Crystal record: In2Po5 (C2/m)

The starting structure is a guess, made by putting other elements into another crystal's structure, with its cell estimated from like compounds, by learned potentials and a fit to DFT's volumes.

Method
HSE06+D3: hybrid DFT (VASP), gave the structure
r2SCAN+D3(BJ): meta-GGA DFT (our DFT code), relaxed for itself
PBEsol+D3(BJ)+SOC: plane-wave DFT (VASP), at the HSE06+D3 geometry

Computing times, on virtual CPUs of a shared AMD EPYC server
Method | k-points | One run
HSE06+D3 (VASP) | 3×3×3 | not given
r2SCAN+D3(BJ) (our DFT code) | 6×6×6 | 98 s on 2 CPUs
PBEsol+D3(BJ)+SOC (VASP) | 6×6×6 | not given
r2SCAN+D4 (our DFT code) | 6×6×6 | 84 s on 2 CPUs
TASK (VASP) | 6×6×6 | not given
HSE12 (VASP) | 4×4×4 | not given
One run is the wall time to compute the 7-atom cell from scratch, at fixed geometry with those k-points, plus any analysis of its bands, orbitals and charges, which differs between methods. Semilocal runs correct the energies, forces and stresses of HSE06+D3 (VASP) and HSE12 (VASP) for a coarse k-mesh, and a single run's time leaves them out.

Spin-orbit coupling splits the 6p bands of Po by 2 eV or more, so the gaps, masses and densities of states of a method without it are rough. HSE06+D3 (VASP): In tests on layered crystals, this functional mostly had a layer's own lattice within 1%, but put the layers 2 to 3% too far apart. The HSE06+D3 k-mesh is coarse, which can put its gap about 0.1 eV off.

Structure
The crystal is monoclinic, C2/m (No. 12), with a = 13.863 Å, b = 4.468 Å, c = 10.192 Å, β = 124.2°. Its sites are In 4i (0.3813, 0, 0.5976); Po 2a (0, 0, 0), 4i (0.1797, 0, 0.6233), 4i (0.3974, 0, 0.1086). In has 4 Po at 2.84 to 2.95 Å.

Properties
Property | Method and value
Band gap (eV) | HSE06+D3 gives 0.75, r2SCAN+D3(BJ) gives 0.51, PBEsol+D3(BJ)+SOC gives 0.00
Formation energy (eV/atom) | r2SCAN+D3(BJ) gives −0.215
Volume per atom (Å³) | HSE06+D3 gives 37.30, r2SCAN+D3(BJ) gives 37.37
Harmonic-mean electron mass (m_e) | r2SCAN+D3(BJ) gives 0.087
Harmonic-mean hole mass (m_e) | r2SCAN+D3(BJ) gives 0.44

TASK in the program VASP disagrees on the harmonic-mean electron mass, giving 0.258 m_e.

Stability
At 0 K, rVV10 in our DFT code finds no imaginary vibration at the zone centre.